Relaxed structures from a DFT study of an O vacancy near the interface of amorphous Al2O3 on amorphous InGaZn4O7

They can include metastable forms and reference structures, such as a clean host or a free molecule. Learned potentials proposed many of the starting structures, and made any amorphous part.

A periodic cell (Al104Ga22In22O309Zn88), relaxed in HSE06:
545
Lattice="11 11 0 -11 11 0 0 0 25.5228" pbc="T T T"
Zn 3.569 4.393 0.036
Al 3.624 12.335 0.026
Al -7.365 12.353 0.031
Zn 3.588 15.378 0.032
O -2.414 18.762 0.142
Zn 0.582 1.356 0.196
O -2.438 7.75 0.161
Zn 0.56 12.34 0.175
O -5.482 14.884 0.163
O 5.53 14.866 0.155
Al -0.31 4.587 0.328
Zn 5.091 8.626 0.341
Al -0.305 15.589 0.318
Zn 2.262 17.942 0.311
Zn 2.237 6.975 0.361
Zn -0.482 7.906 0.416
Zn -5.894 8.622 0.366
O 7.047 9.733 0.527
Ga -4.351 11.485 0.506
Ga 6.655 11.495 0.471
Zn -0.472 18.893 0.518
In -3.422 5.815 0.649
O -3.998 9.715 0.567
In -3.42 16.827 0.646
O -7.785 8.814 0.769
O 3.206 8.839 0.76
O 3.003 5.615 1.42
O -4.98 7.186 1.415
O 6.015 7.209 1.397
Zn -2.373 13.285 1.417
Zn 8.625 13.289 1.37
O 3.006 16.609 1.41
O -7.031 12.86 1.691
O 3.966 12.853 1.683
O -0.558 1.554 1.819
O -0.554 12.553 1.821
O -3.216 3.973 2.045
O -0.124 4.478 2.112
O 0.879 7.601 2.087
In -3.243 8.441 2.102
In 7.755 8.455 2.079
O -4.126 12.354 2.107
O 6.881 12.355 2.076
O -3.22 14.969 2.054
O -0.116 15.48 2.097
O 0.869 18.59 2.111
In -5.27 14.195 2.26
In 5.733 14.189 2.254
Zn 4.472 6.526 2.369
Zn 4.467 17.517 2.375
O -2.329 6.581 2.542
O -2.355 17.576 2.515
Zn 1.371 5.7 2.569
Zn -8.623 8.89 2.608
Zn 2.377 8.901 2.604
Zn 1.377 16.696 2.565
Zn -0.269 10.894 2.794
Zn 10.73 10.893 2.782
O -1.456 9.357 2.936
O -1.45 20.349 2.927
O -9.308 10.677 3.033
O 1.69 10.682 3.038
Ga -7.935 11.959 3.046
Ga 3.064 11.959 3.042
Zn 0.343 13.798 3.146
Zn 0.339 2.792 3.153
O -6.117 15.878 3.3
O 4.877 15.867 3.299
Zn -0.502 7.692 3.531
In -2.053 4.818 3.628
O -7.198 7.907 3.62
O 3.805 7.914 3.615
O -4.037 9.572 3.624
O 6.967 9.58 3.608
In -2.059 15.828 3.626
Zn -0.492 18.706 3.569
O 2.186 2.447 3.79
O -6.593 11.013 3.845
O 4.412 11.017 3.838
Zn 6.319 11.644 3.837
O 2.188 13.449 3.786
Zn -4.689 11.641 3.857
O 5.573 13.539 4.348
O 1.969 5.461 4.442
Zn -5.699 8.929 4.441
Zn 5.302 8.94 4.432
O -5.451 13.545 4.359
O 1.967 16.464 4.441
In 3.451 3.858 4.626
Ga -2.357 10 4.581
Ga 8.645 10.004 4.572
In 3.443 14.859 4.629
O -0.783 3.394 4.684
O -0.783 14.404 4.672
Zn -5.237 5.706 4.829
O -0.726 11.154 4.78
O 10.277 11.154 4.77
Zn -5.238 16.717 4.832
O 0.927 8.374 4.86
O 0.931 19.379 4.883
O -1.029 6.298 5.016
O -1.034 17.302 5.005
Zn 2.617 7.315 5.074
Zn 2.617 18.313 5.083
Zn -9.983 10.325 5.196
Zn 1.014 10.318 5.206
O -3.411 5.012 5.272
O 7.677 11.413 5.344
O -3.413 16.019 5.276
O -3.327 11.412 5.353
O -4.653 7.358 5.558
O 6.35 7.369 5.556
In 0.395 4.83 5.734
Zn -6.74 11.461 5.732
Zn 4.263 11.464 5.724
In 0.39 15.833 5.731
O -2.065 19.618 5.747
O -2.073 8.616 5.761
Ga -2.875 6.854 5.9
Zn -1.583 12.528 5.94
Zn 9.423 12.535 5.931
Ga -2.874 17.861 5.899
O -6.356 15.64 6.081
O 4.645 15.63 6.08
O -5.903 9.736 6.195
O 5.098 9.739 6.189
O -8.593 11.222 6.211
O 2.41 11.224 6.207
In -4.552 14.219 6.182
In 6.454 14.213 6.178
In -0.258 7.93 6.589
In -0.263 18.939 6.611
O 1.808 3.586 6.68
O 1.803 14.586 6.676
O 3.246 7.732 6.849
Zn -4.366 10.803 6.914
Zn 6.638 10.807 6.906
O 3.247 18.73 6.855
Zn 1.523 1.664 7.041
O -5.627 12.455 7.022
O 5.373 12.456 7.017
Zn 1.519 12.662 7.036
O 8.189 13.445 7.144
O -2.812 13.453 7.143
Zn -5.676 8.13 7.235
Zn 5.328 8.136 7.232
O 0.563 6.16 7.42
O 0.56 17.159 7.417
O 0.732 9.473 7.476
Zn -8.241 9.586 7.461
Zn 2.763 9.588 7.455
O 0.733 20.471 7.499
O -0.298 1.473 7.598
O -0.3 12.471 7.599
O -2.264 6.91 7.723
O -2.254 17.924 7.72
Zn 4.688 5.121 7.97
Zn 4.689 16.114 7.969
Zn 2.328 6.791 8.239
O -4.741 15.047 8.188
O 6.263 15.045 8.182
Zn 2.328 17.787 8.242
O 6.769 9.653 8.448
Ga 1.974 3.839 8.534
O -5.397 6.755 8.54
O 5.606 6.76 8.538
O -4.231 9.652 8.456
Ga 1.971 14.836 8.531
Zn -1.298 2.86 8.551
Zn -6.76 12.185 8.583
Zn 4.238 12.186 8.578
Zn -1.295 13.862 8.552
Zn 0.039 10.83 8.651
Zn 0.039 21.838 8.657
Zn -3.686 5.633 8.833
Zn -4.004 13.372 8.806
Zn 6.995 13.371 8.806
Zn -3.688 16.634 8.838
O -7.163 10.303 8.925
O 3.838 10.303 8.924
O -8.439 13.124 8.901
O 2.558 13.122 8.898
Zn -0.744 5.723 8.963
Zn -0.745 16.723 8.964
O 3.121 5.127 9.117
In -2.666 8.516 9.135
In 8.331 8.521 9.143
O 3.12 16.123 9.112
O -2.206 4.472 9.346
O -2.209 15.474 9.346
O 0.402 4.015 9.431
O 0.4 15.014 9.429
O -1.494 10.128 9.703
O 9.507 10.132 9.706
O 2.359 7.745 9.859
O -5.312 12.411 9.937
O 5.683 12.412 9.935
O 2.361 18.741 9.862
Zn -5.292 10.245 10.1
Zn 5.705 10.246 10.092
O -2.437 13.048 10.082
O 8.56 13.049 10.082
O -0.541 7.129 10.275
O -9.825 10.971 10.263
O 1.176 10.967 10.257
O -0.543 18.127 10.277
O -3.455 7.098 10.414
Zn -5.465 7.279 10.403
Zn 5.534 7.28 10.404
O -3.455 18.097 10.415
In -8.149 9.615 10.695
In 2.853 9.616 10.695
Ga -2.431 11.377 10.829
Ga 8.567 11.379 10.829
In -8.852 12.695 10.987
In 2.144 12.694 10.984
Ga -2.575 3.686 11.114
Ga 1.097 7.267 11.072
Ga -2.574 14.682 11.115
Ga 1.096 18.266 11.073
Zn 3.476 5.108 11.241
O -6.234 8.846 11.243
O 4.766 8.847 11.243
Zn 3.472 16.109 11.239
Zn 0.408 4.404 11.398
Zn -0.212 9.974 11.405
O -3.822 10.398 11.382
O 7.178 10.391 11.372
Ga -5.594 13.474 11.401
Ga 5.401 13.477 11.398
O -4.391 14.896 11.367
O 6.606 14.897 11.363
Zn 0.409 15.403 11.397
Zn -0.213 20.978 11.408
O -7.295 14.184 11.497
O 3.7 14.185 11.494
Zn -2.012 6.964 11.733
Zn -2.012 17.962 11.737
O -7.514 11.317 11.822
O 3.48 11.318 11.824
O -1.4 4.941 11.851
O -6.053 6.148 11.95
O -1.4 15.935 11.853
O 4.951 6.148 11.952
O 1.204 8.817 12.05
O 1.202 19.818 12.047
O 1.713 5.774 12.057
O 1.711 16.773 12.058
O 0.73 2.658 12.164
O -1.202 11.432 12.173
O 9.793 11.435 12.176
O 0.73 13.659 12.163
O -1.587 8.657 12.659
O -1.592 19.66 12.657
Zn -4.531 5.301 12.788
Zn -4.527 16.302 12.793
O -2.538 2.646 12.894
O -2.536 13.637 12.898
Zn -6.266 7.857 12.985
Zn 4.739 7.859 12.987
Zn -3.248 9.59 13.037
Zn 7.744 9.589 13.032
Ga -0.812 1.981 13.131
O -5.372 12.638 13.14
O 5.626 12.64 13.135
Ga -0.808 12.976 13.131
Al -6.885 11.539 13.423
Al 4.115 11.542 13.424
O -3.004 6.243 13.623
O -2.998 17.246 13.623
Zn 0.031 8.59 13.703
Zn 0.026 19.589 13.7
Zn -1.333 5.297 13.805
Zn -1.333 16.287 13.807
O 3.013 7.543 13.89
O 3.012 18.541 13.892
Al 2.015 6.079 14.042
O -4.658 8.339 14.109
O 6.347 8.339 14.111
Ga -3.883 13.422 14.123
Ga 7.112 13.429 14.116
Zn -6.69 14.255 14.093
Zn 4.302 14.261 14.1
Al 2.007 17.081 14.05
Zn 1.562 2.696 14.157
O 2.73 4.436 14.239
O 0.233 6.681 14.244
Zn 1.561 13.701 14.165
O 2.722 15.44 14.249
O 0.224 17.68 14.237
O -6.772 9.995 14.347
O 4.229 9.996 14.346
O -7.819 12.667 14.285
O 3.183 12.67 14.288
O 6.174 15.072 14.348
O 0.179 1.258 14.441
O -0.451 3.752 14.396
O 0.192 12.254 14.435
O -0.455 14.743 14.406
O -4.813 15.068 14.35
O -3.785 10.648 14.621
O 7.207 10.655 14.611
O 1.245 20.643 14.84
O 1.244 9.643 14.855
Al -3.441 7.321 14.982
Al -8.142 8.93 14.954
Al 2.859 8.931 14.955
Al -3.43 18.326 14.985
Al -5.208 9.771 15.261
Al 5.792 9.776 15.265
Al -10.639 11.002 15.57
Al 0.369 11.013 15.579
O -3.199 12.895 15.777
O 7.804 12.898 15.763
O -1.976 7.834 15.857
O -1.961 18.826 15.869
O 4.341 5.687 16.015
O 1.829 6.012 16
O -1.285 10.428 15.972
O 9.71 10.418 15.974
Al -2.873 11.187 15.994
Al 8.131 11.189 15.978
O 4.329 16.696 16.034
O 1.813 17.022 16.003
Al -0.233 3.788 16.113
Al 0.199 6.715 16.067
Al -0.237 14.789 16.124
Al -5.106 15.783 16.065
Al 5.882 15.784 16.067
Al 0.176 17.729 16.061
Al 2.965 4.435 16.154
O -4.213 6.386 16.232
O -6.415 14.242 16.169
O 4.579 14.252 16.176
Al 2.953 15.447 16.167
O -4.204 17.385 16.228
O 1.496 3.261 16.267
O 1.492 14.266 16.282
O -0.894 5.432 16.592
O -7.824 8.422 16.601
O 3.18 8.415 16.597
O -5.672 11.169 16.564
O 5.318 11.169 16.569
O -0.898 16.43 16.59
O -4.647 8.906 16.707
O 6.371 8.915 16.705
O -3.604 4.169 16.973
Al -1.275 8.967 16.975
O -3.605 15.169 16.988
Al -1.279 19.966 17.008
O 0.328 8.197 17.072
O -10.088 11.54 17.067
O 0.896 11.561 17.082
Al -6.165 12.783 17.125
Al 4.832 12.789 17.125
O 0.328 19.211 17.058
O -1.149 2.891 17.244
O -1.158 13.9 17.261
Al 3.499 6.492 17.404
Al 3.48 17.503 17.425
Al 1.615 2.003 17.537
Al -2.45 5.372 17.544
Al -3.041 13.546 17.529
Al 7.96 13.548 17.517
Al -2.446 16.375 17.546
Al 1.613 13.015 17.56
O -3.267 11.015 17.736
O 7.727 11.033 17.714
Al -4.598 7.458 17.796
Al 6.41 7.466 17.79
Al 1.921 8.654 17.837
Al 1.904 19.667 17.821
O 3.066 4.727 17.938
Al -4.923 10.246 17.981
Al 6.079 10.261 17.993
O -7.72 12.528 17.953
O 3.28 12.539 17.957
O 3.048 15.743 17.953
O -4.835 13.342 18.212
O 6.167 13.351 18.204
O 5.012 6.564 18.433
O -6.004 6.579 18.45
O -3.235 6.597 18.564
O 2.409 7.193 18.625
O -3.229 17.604 18.558
O 2.374 18.216 18.64
O -1.521 9.437 18.673
O -1.52 20.459 18.693
O 2.22 10.037 18.843
O 1.092 2.946 18.929
O -8.802 10.028 18.856
O 1.083 13.957 18.951
Al -0.803 3.086 19.1
O -1.833 4.586 19.097
O -5.021 8.824 19.084
O 5.968 8.822 19.071
O -2.217 12.91 19.094
O 8.792 12.914 19.078
Al -0.812 14.092 19.115
O -1.821 15.609 19.113
Al -2.063 11.147 19.24
Al 8.924 11.156 19.197
O -5.922 11.131 19.326
O 5.095 11.145 19.346
Al -7.683 11.332 19.259
Al 3.337 11.34 19.261
Al 2.509 4.186 19.491
Al 2.512 15.21 19.518
Al -5.26 14.101 19.725
Al 5.739 14.095 19.723
O -4.558 4.696 20.052
O 1.134 5.295 20.07
Al -2.831 5.626 20.148
Al -5.826 5.929 20.08
Al 5.182 5.932 20.071
O 0.723 8.412 20.146
Al -1.003 8.508 20.066
O -7.057 14.106 20.108
O 3.943 14.103 20.114
O -4.553 15.698 20.051
O 1.113 16.309 20.087
Al -2.833 16.663 20.137
O 0.642 19.433 20.227
Al 2.023 6.958 20.332
O -0.331 11.254 20.264
O 10.695 11.266 20.263
Al 1.942 17.997 20.34
Al -1.119 19.686 20.262
Al -9.829 10.139 20.43
Al 1.177 10.146 20.419
O -1.687 7.004 20.463
O 7.747 10.83 20.509
O -1.763 18.104 20.509
O 3.567 5.574 20.635
Al -5.973 8.639 20.567
Al 5.035 8.638 20.559
O -3.246 10.81 20.558
O 3.562 16.56 20.643
O -8.555 11.402 20.805
O 2.44 11.419 20.79
O -0.47 3.038 20.941
Al -4.901 11.339 20.855
Al 6.121 11.343 20.919
O -7.708 8.342 20.976
O 3.307 8.32 20.97
O -0.488 14.029 20.961
O -5.097 13.063 21.146
O -5.163 7.154 21.193
O 5.852 7.151 21.185
O 5.914 13.079 21.156
Al 0.571 4.364 21.422
Al 0.556 15.359 21.427
O -1.479 9.188 21.647
Al -0.241 1.437 21.662
O -5.707 9.982 21.657
O 5.273 9.97 21.652
Al -0.255 12.422 21.67
Al -6.74 13.628 21.846
Al 4.275 13.625 21.847
O 2.188 3.764 22.039
O -2.622 5.534 22.019
O 2.169 14.771 22.046
O -2.612 16.486 22.011
O 1.833 6.633 22.135
Al 8.567 10.385 22.073
O 1.834 17.641 22.141
Al -1.974 7.283 22.19
Al -2.594 10.482 22.222
Al -1.995 18.184 22.236
O -10.066 10.081 22.403
O 0.947 10.074 22.357
Al 3.282 5.331 22.502
O -1.763 12.121 22.531
O 9.249 12.1 22.483
Al 3.278 16.335 22.502
Al -8.648 11.325 22.593
Al 2.352 11.316 22.577
Al -8.023 8.07 22.741
Al 2.976 8.062 22.739
O -7.038 12.149 22.776
O 3.96 12.145 22.768
O -6.286 15.076 22.817
O 4.709 15.074 22.824
O 1.074 1.626 22.932
O 6.829 11.293 22.944
O 1.07 12.614 22.93
O -0.21 4.808 22.963
O -3.369 7.919 23.004
O 7.645 7.907 23
O -4.162 11.309 22.994
O -0.225 15.837 22.959
Al -5.029 7.205 23.079
Al 5.969 7.211 23.073
O -6.796 6.827 23.167
O 4.21 6.82 23.158
O -0.556 18.534 23.209
Al -2.042 4.559 23.33
O -0.563 7.487 23.264
Al -2.042 15.527 23.34
Al -0.386 9.303 23.359
Al 5.078 10.55 23.372
Al -5.927 10.559 23.381
O 7.566 14.347 23.387
O -3.451 14.353 23.41
O -7.736 9.846 23.489
O 3.258 9.839 23.477
Al 7.903 12.604 23.491
Al -0.304 20.306 23.476
Al 0.821 6.353 23.648
Al -3.101 12.635 23.557
Al 0.812 17.361 23.636
Al 1.648 3.273 23.765
O 9.021 9.899 23.795
Al 1.655 14.26 23.765
O -2.039 9.937 23.889
Al -4.96 15.208 24
Al 6.056 15.194 23.989
O 2.28 5.09 24.083
O -5.242 8.858 24.082
O 5.769 8.854 24.069
O 2.279 16.097 24.09
O -4.464 5.861 24.203
O 1.938 7.863 24.21
O -4.457 16.868 24.198
O 1.916 18.89 24.201
Al -3.301 8.878 24.542
Al 7.725 8.894 24.514
O -7.986 13.737 24.762
O 3.014 13.729 24.762
Al -8.854 9.573 25.021
Al 2.119 9.567 24.989
O 0.4 3.169 25.094
O -1.922 4.73 25.113
O 0.298 9.533 25.07
O -5.943 11.408 25.078
O 5.05 11.393 25.071
O 0.389 14.166 25.074
O -1.922 15.73 25.113
O 8.036 12.44 25.226
O 0.319 20.532 25.165
O -2.975 12.453 25.277
O 0.344 6.154 25.415
O 0.334 17.166 25.4
O -8.808 11.322 25.499
O 2.175 11.315 25.489
